Relaxed structures from a DFT study of HfCp(NMe2)3 adsorbed on bare MgO(100)

They can include metastable forms and reference structures, such as a clean host or a free molecule. Learned potentials proposed many of the starting structures, and made any amorphous part.

A slab (C11H23HfMg48N3O48), relaxed in r2SCAN+rVV10 with the first 32 atoms held:
134
Lattice="11.8655 0 0 0 11.8655 0 0 0 28" pbc="T T F"
O 1.464 1.476 5
O 4.431 1.476 5
O 7.397 1.476 5
O 10.364 1.476 5
Mg 2.948 2.96 5.04
Mg 5.915 2.96 5.04
Mg 8.881 2.96 5.04
Mg 11.847 2.96 5.04
O 1.464 4.442 5
O 4.431 4.442 5
O 7.397 4.442 5
O 10.364 4.442 5
Mg 2.948 5.926 5.04
Mg 5.915 5.926 5.04
Mg 8.881 5.926 5.04
Mg 11.847 5.926 5.04
O 1.464 7.408 5
O 4.431 7.408 5
O 7.397 7.408 5
O 10.364 7.408 5
Mg 2.948 8.892 5.04
Mg 5.915 8.892 5.04
Mg 8.881 8.892 5.04
Mg 11.847 8.892 5.04
O 1.464 10.375 5
O 4.431 10.375 5
O 7.397 10.375 5
O 10.364 10.375 5
Mg 2.948 11.859 5.04
Mg 5.915 11.859 5.04
Mg 8.881 11.859 5.04
Mg 11.847 11.859 5.04
Mg 1.456 1.468 7.121
Mg 4.432 1.476 7.109
Mg 7.407 1.467 7.124
Mg 10.364 1.459 7.142
O 2.951 2.963 7.113
O 5.913 2.961 7.115
O 8.882 2.963 7.119
O 11.847 2.964 7.118
Mg 1.466 4.442 7.114
Mg 4.431 4.443 7.114
Mg 7.396 4.439 7.113
Mg 10.365 4.44 7.112
O 2.947 5.926 7.122
O 5.914 5.925 7.12
O 8.879 5.924 7.116
O 11.849 5.925 7.118
Mg 1.46 7.414 7.122
Mg 4.429 7.407 7.116
Mg 7.397 7.409 7.115
Mg 10.367 7.414 7.117
O 2.947 8.888 7.118
O 5.913 8.888 7.117
O 8.882 8.892 7.122
O 11.841 8.893 7.13
Mg 1.449 10.38 7.129
Mg 4.43 10.371 7.11
Mg 7.408 10.383 7.126
Mg 10.365 10.397 7.146
O 2.952 11.856 7.112
O 5.911 11.855 7.115
O 8.88 11.859 7.139
O 11.845 11.86 7.137
O 1.488 1.486 9.213
O 4.432 1.473 9.239
O 7.378 1.484 9.223
Mg 2.954 2.959 9.18
Mg 5.911 2.957 9.183
Mg 8.884 2.963 9.182
Mg 11.85 2.963 9.184
O 1.466 4.442 9.244
O 4.432 4.442 9.24
O 7.397 4.44 9.242
O 10.365 4.449 9.245
Mg 2.947 5.925 9.199
Mg 5.914 5.923 9.195
Mg 8.879 5.919 9.18
Mg 11.848 5.925 9.188
O 4.43 7.407 9.243
O 7.397 7.402 9.242
O 10.364 7.399 9.229
Mg 2.945 8.891 9.188
Mg 5.91 8.888 9.185
Mg 8.875 8.894 9.181
Mg 11.837 8.902 9.228
O 1.472 10.364 9.229
O 4.429 10.372 9.239
O 7.384 10.357 9.236
Mg 2.95 11.855 9.171
Mg 5.91 11.852 9.177
Mg 8.873 0 9.334
Mg 11.858 0.009 9.329
O 10.367 1.503 9.258
O 1.462 7.406 9.256
O 10.354 10.379 9.283
H 9.453 7.744 11.315
H 7.965 2.062 11.41
H 1.314 1.994 11.496
H 6.606 0.286 11.572
H 2.337 11.826 11.57
H 8.65 9.277 11.689
H 1.439 10.33 11.791
H 7.181 10.507 11.842
N 8.68 0.147 11.897
N 0.27 0.222 11.914
H 9.657 2.03 11.915
H 11.5 2.243 11.973
H 11.756 7.367 12.028
C 8.674 1.598 12.108
C 9.372 8.541 12.067
C 1.518 11.36 12.136
C 7.321 11.543 12.146
C 0.522 1.638 12.166
N 10.671 9.148 12.298
Hf 10.438 11.136 12.686
C 11.606 8.158 12.778
H 8.94 8.101 12.981
H 0.715 8.602 12.986
H 8.362 1.871 13.127
H 0.84 1.828 13.202
H 1.836 11.376 13.19
H 7.026 11.648 13.201
H 11.25 7.667 13.7
H 10.402 1.812 14.624
H 8.244 0.228 14.806
C 10.407 0.74 14.757
H 0.712 0.265 14.852
C 9.272 11.77 14.851
C 11.555 11.788 14.874
C 9.716 10.439 15.006
C 11.133 10.454 15.026
H 9.089 9.564 15.092
H 11.775 9.593 15.13

A slab (C11H23HfMg48N3O48), relaxed in r2SCAN+rVV10 with the first 32 atoms held:
134
Lattice="11.8655 0 0 0 11.8655 0 0 0 28" pbc="T T F"
O 1.464 1.476 5
O 4.431 1.476 5
O 7.397 1.476 5
O 10.364 1.476 5
Mg 2.948 2.96 5.04
Mg 5.915 2.96 5.04
Mg 8.881 2.96 5.04
Mg 11.847 2.96 5.04
O 1.464 4.442 5
O 4.431 4.442 5
O 7.397 4.442 5
O 10.364 4.442 5
Mg 2.948 5.926 5.04
Mg 5.915 5.926 5.04
Mg 8.881 5.926 5.04
Mg 11.847 5.926 5.04
O 1.464 7.408 5
O 4.431 7.408 5
O 7.397 7.408 5
O 10.364 7.408 5
Mg 2.948 8.892 5.04
Mg 5.915 8.892 5.04
Mg 8.881 8.892 5.04
Mg 11.847 8.892 5.04
O 1.464 10.375 5
O 4.431 10.375 5
O 7.397 10.375 5
O 10.364 10.375 5
Mg 2.948 11.859 5.04
Mg 5.915 11.859 5.04
Mg 8.881 11.859 5.04
Mg 11.847 11.859 5.04
Mg 1.455 1.466 7.124
Mg 4.431 1.476 7.11
Mg 7.406 1.468 7.122
Mg 10.364 1.459 7.141
O 2.95 2.961 7.115
O 5.911 2.963 7.114
O 8.88 2.964 7.118
O 11.846 2.963 7.119
Mg 1.466 4.439 7.113
Mg 4.431 4.443 7.114
Mg 7.396 4.442 7.114
Mg 10.362 4.44 7.112
O 2.948 5.925 7.12
O 5.915 5.926 7.122
O 8.878 5.925 7.118
O 11.848 5.924 7.117
Mg 1.465 7.41 7.115
Mg 4.433 7.407 7.116
Mg 7.401 7.414 7.121
Mg 10.361 7.414 7.116
O 2.949 8.888 7.118
O 5.915 8.888 7.118
O 8.886 8.892 7.128
O 11.846 8.891 7.122
Mg 1.454 10.383 7.127
Mg 4.432 10.371 7.11
Mg 7.412 10.381 7.128
Mg 10.363 10.397 7.145
O 2.951 11.855 7.115
O 5.91 11.856 7.113
O 8.881 11.86 7.136
O 11.848 11.859 7.138
O 1.484 1.484 9.221
O 4.431 1.474 9.239
O 7.376 1.486 9.218
Mg 2.951 2.957 9.183
Mg 5.909 2.959 9.182
Mg 8.878 2.963 9.184
Mg 11.844 2.962 9.182
O 1.465 4.44 9.242
O 4.43 4.442 9.24
O 7.396 4.443 9.245
O 10.363 4.448 9.245
Mg 2.948 5.923 9.195
Mg 5.915 5.925 9.199
Mg 8.88 5.925 9.189
Mg 11.849 5.919 9.182
O 1.464 7.402 9.243
O 4.432 7.407 9.243
O 10.362 7.399 9.23
Mg 2.951 8.889 9.188
Mg 5.917 8.892 9.188
Mg 8.889 8.902 9.221
Mg 11.851 8.895 9.184
O 1.477 10.359 9.242
O 4.433 10.372 9.239
O 7.391 10.365 9.228
Mg 2.952 11.852 9.178
Mg 5.912 11.855 9.172
Mg 8.872 0.008 9.321
Mg 11.852 0 9.336
O 10.358 1.502 9.254
O 7.399 7.407 9.255
O 10.371 10.378 9.277
H 11.264 7.759 11.328
H 0.896 2.1 11.395
H 7.559 1.994 11.511
H 2.233 0.32 11.572
H 6.522 11.807 11.579
H 0.227 9.289 11.66
H 11.041 2.072 11.789
H 7.432 10.314 11.788
N 0.159 0.2 11.904
H 1.658 10.559 11.937
N 8.58 0.216 11.963
C 0.146 1.658 12.064
H 9.198 2.239 12.123
H 8.957 7.436 12.053
C 11.38 8.561 12.07
C 7.337 11.337 12.149
C 8.302 1.625 12.228
C 1.519 11.611 12.18
N 10.096 9.182 12.343
Hf 10.295 11.171 12.731
C 9.154 8.197 12.823
H 11.841 8.124 12.971
H 0.393 1.975 13.088
H 8.199 8.657 13.082
H 7.906 1.782 13.243
H 7.002 11.333 13.198
H 1.814 11.775 13.227
H 9.531 7.667 13.715
H 10.145 1.857 14.645
H 0.577 0.487 14.798
C 10.242 0.792 14.787
H 8.127 0.112 14.928
C 11.452 0.068 14.867
C 9.178 11.734 14.933
C 11.141 10.568 15.039
H 11.851 9.758 15.119
C 9.73 10.448 15.091
H 9.177 9.53 15.219

A slab (C11H23HfMg48N3O48), relaxed in r2SCAN+rVV10 with the first 32 atoms held:
134
Lattice="11.8655 0 0 0 11.8655 0 0 0 28" pbc="T T F"
O 1.464 1.476 5
O 4.431 1.476 5
O 7.397 1.476 5
O 10.364 1.476 5
Mg 2.948 2.96 5.04
Mg 5.915 2.96 5.04
Mg 8.881 2.96 5.04
Mg 11.847 2.96 5.04
O 1.464 4.442 5
O 4.431 4.442 5
O 7.397 4.442 5
O 10.364 4.442 5
Mg 2.948 5.926 5.04
Mg 5.915 5.926 5.04
Mg 8.881 5.926 5.04
Mg 11.847 5.926 5.04
O 1.464 7.408 5
O 4.431 7.408 5
O 7.397 7.408 5
O 10.364 7.408 5
Mg 2.948 8.892 5.04
Mg 5.915 8.892 5.04
Mg 8.881 8.892 5.04
Mg 11.847 8.892 5.04
O 1.464 10.375 5
O 4.431 10.375 5
O 7.397 10.375 5
O 10.364 10.375 5
Mg 2.948 11.859 5.04
Mg 5.915 11.859 5.04
Mg 8.881 11.859 5.04
Mg 11.847 11.859 5.04
Mg 1.456 1.492 7.133
Mg 4.426 1.481 7.117
Mg 7.398 1.475 7.113
Mg 10.373 1.487 7.129
O 2.946 2.958 7.13
O 5.917 2.961 7.114
O 8.876 2.956 7.117
O 11.848 2.957 7.137
Mg 1.459 4.429 7.138
Mg 4.425 4.439 7.121
Mg 7.399 4.444 7.114
Mg 10.374 4.434 7.126
O 2.949 5.926 7.122
O 5.914 5.927 7.12
O 8.878 5.93 7.114
O 11.851 5.929 7.12
Mg 1.465 7.406 7.118
Mg 4.432 7.407 7.118
Mg 7.398 7.409 7.117
Mg 10.365 7.407 7.118
O 2.95 8.892 7.12
O 5.913 8.892 7.121
O 8.881 8.893 7.121
O 11.847 8.893 7.122
Mg 1.465 10.376 7.116
Mg 4.431 10.375 7.116
Mg 7.398 10.374 7.117
Mg 10.364 10.376 7.118
O 2.945 11.858 7.119
O 5.915 11.855 7.117
O 8.88 11.857 7.118
O 11.849 11.857 7.121
Mg 2.955 0 9.182
O 4.437 1.473 9.213
O 7.394 1.475 9.241
O 10.352 1.462 9.242
Mg 2.945 2.95 9.248
Mg 5.918 2.96 9.18
Mg 8.878 2.957 9.188
O 4.439 4.442 9.24
O 7.396 4.443 9.239
O 10.348 4.455 9.21
Mg 2.949 5.925 9.195
Mg 5.917 5.926 9.195
Mg 8.88 5.927 9.185
Mg 11.85 5.927 9.193
O 1.466 7.412 9.243
O 4.433 7.409 9.244
O 7.398 7.41 9.24
O 10.364 7.411 9.242
Mg 2.949 8.888 9.195
Mg 5.915 8.891 9.2
Mg 8.882 8.891 9.2
Mg 11.847 8.891 9.201
O 1.469 10.374 9.242
O 4.43 10.377 9.249
O 7.397 10.375 9.241
O 10.365 10.377 9.247
Mg 5.915 11.86 9.19
Mg 8.876 11.858 9.187
Mg 11.848 11.863 9.182
O 1.462 1.464 9.274
Mg 11.835 2.969 9.349
O 1.476 4.451 9.255
H 9.531 3.673 11.457
H 11.043 5.265 11.45
H 1.772 11.078 11.519
H 5.017 1.883 11.634
H 4.153 4.18 11.59
H 11.051 11.771 11.57
H 9.883 1.971 11.83
H 0.893 5.005 11.81
N 11.537 3.28 11.967
C 10.11 3 12.108
C 11.745 4.726 12.104
H 3.98 0.568 12.158
C 4.271 1.595 12.384
N 3.126 2.487 12.364
C 1.25 11.474 12.38
C 11.749 11.832 12.396
C 3.589 3.869 12.48
H 2.751 4.559 12.609
Hf 1.17 2.119 12.892
H 9.738 3.179 13.13
H 11.569 5.082 13.128
H 4.767 1.606 13.368
H 4.244 3.993 13.356
C 11.417 0.378 13.71
C 1.765 11.668 13.685
H 10.451 0.727 14.041
H 2.782 11.491 14.001
C 0.714 0.269 14.507
N 1.258 3.198 14.628
H 11.047 3.537 14.707
H 3.295 2.835 14.997
C 0.055 3.526 15.362
C 2.393 3.149 15.524
H 0.788 0.517 15.555
H 0.13 4.519 15.829
H 2.587 4.133 15.976
H 11.722 2.804 16.173
H 2.226 2.443 16.356

A slab (C11H23HfMg48N3O48), relaxed in r2SCAN+rVV10 with the first 32 atoms held:
134
Lattice="11.8655 0 0 0 11.8655 0 0 0 28" pbc="T T F"
O 1.464 1.476 5
O 4.431 1.476 5
O 7.397 1.476 5
O 10.364 1.476 5
Mg 2.948 2.96 5.04
Mg 5.915 2.96 5.04
Mg 8.881 2.96 5.04
Mg 11.847 2.96 5.04
O 1.464 4.442 5
O 4.431 4.442 5
O 7.397 4.442 5
O 10.364 4.442 5
Mg 2.948 5.926 5.04
Mg 5.915 5.926 5.04
Mg 8.881 5.926 5.04
Mg 11.847 5.926 5.04
O 1.464 7.408 5
O 4.431 7.408 5
O 7.397 7.408 5
O 10.364 7.408 5
Mg 2.948 8.892 5.04
Mg 5.915 8.892 5.04
Mg 8.881 8.892 5.04
Mg 11.847 8.892 5.04
O 1.464 10.375 5
O 4.431 10.375 5
O 7.397 10.375 5
O 10.364 10.375 5
Mg 2.948 11.859 5.04
Mg 5.915 11.859 5.04
Mg 8.881 11.859 5.04
Mg 11.847 11.859 5.04
Mg 1.465 1.475 7.118
Mg 4.431 1.477 7.117
Mg 7.399 1.475 7.117
Mg 10.365 1.474 7.118
O 2.947 2.96 7.121
O 5.914 2.961 7.12
O 8.882 2.961 7.122
O 11.848 2.96 7.121
Mg 1.464 4.443 7.118
Mg 4.431 4.441 7.116
Mg 7.397 4.443 7.118
Mg 10.365 4.443 7.118
O 2.948 5.923 7.117
O 5.913 5.925 7.118
O 8.882 5.924 7.121
O 11.844 5.925 7.122
Mg 1.461 7.412 7.116
Mg 4.432 7.409 7.113
Mg 7.407 7.42 7.13
Mg 10.353 7.422 7.132
O 2.95 8.894 7.115
O 5.91 8.889 7.118
O 8.881 8.89 7.135
O 11.846 8.891 7.125
Mg 1.461 10.374 7.119
Mg 4.434 10.377 7.114
Mg 7.408 10.367 7.127
Mg 10.356 10.363 7.134
O 2.948 11.86 7.12
O 5.912 11.862 7.115
O 8.884 11.863 7.119
O 11.849 11.86 7.121
O 1.466 1.477 9.243
O 4.431 1.478 9.24
O 7.398 1.479 9.241
O 10.366 1.479 9.243
Mg 2.949 2.959 9.2
Mg 5.915 2.959 9.2
Mg 8.879 2.957 9.202
Mg 11.849 2.956 9.196
O 1.464 4.445 9.248
O 4.43 4.443 9.24
O 7.397 4.444 9.243
O 10.367 4.441 9.249
Mg 2.949 5.926 9.19
Mg 5.908 5.925 9.185
Mg 8.88 5.931 9.184
Mg 11.851 5.933 9.194
O 1.47 7.413 9.219
O 4.427 7.408 9.242
O 7.384 7.395 9.247
Mg 2.952 8.894 9.184
Mg 5.913 8.892 9.191
Mg 11.84 8.885 9.217
O 1.471 10.376 9.241
O 4.431 10.376 9.24
O 7.386 10.39 9.211
O 10.378 10.381 9.248
Mg 2.951 11.859 9.197
Mg 5.915 11.861 9.185
Mg 8.885 11.86 9.192
Mg 11.849 11.858 9.194
O 10.362 7.397 9.264
Mg 8.871 8.901 9.36
H 6.62 9.754 11.439
H 7.828 5.944 11.544
H 8.24 11.232 11.473
H 10.342 5.02 11.582
H 1.771 7.211 11.589
H 1.164 9.587 11.584
H 6.832 8.033 11.826
H 9.929 10.842 11.839
N 8.583 9.21 11.978
C 7.135 9.043 12.102
C 8.897 10.635 12.125
H 0.679 6.011 12.28
C 9.809 5.425 12.434
C 8.482 5.908 12.406
C 1.092 7.01 12.427
N 0.046 8.012 12.494
C 0.641 9.344 12.521
H 11.748 10.114 12.686
Hf 9.928 7.917 12.988
H 6.763 9.251 13.119
H 8.736 11 13.149
H 1.373 9.434 13.338
H 1.691 6.997 13.353
C 8.137 6.329 13.713
C 10.286 5.549 13.763
H 7.195 6.762 14.015
H 11.271 5.28 14.114
C 9.251 6.099 14.554
N 10.095 9 14.713
H 8.045 9.478 14.75
H 0.239 8.539 15.11
C 8.909 9.437 15.418
H 9.308 6.324 15.608
C 11.217 8.912 15.622
H 9.041 10.442 15.843
H 11.459 9.895 16.054
H 8.654 8.765 16.255
H 11.007 8.235 16.468
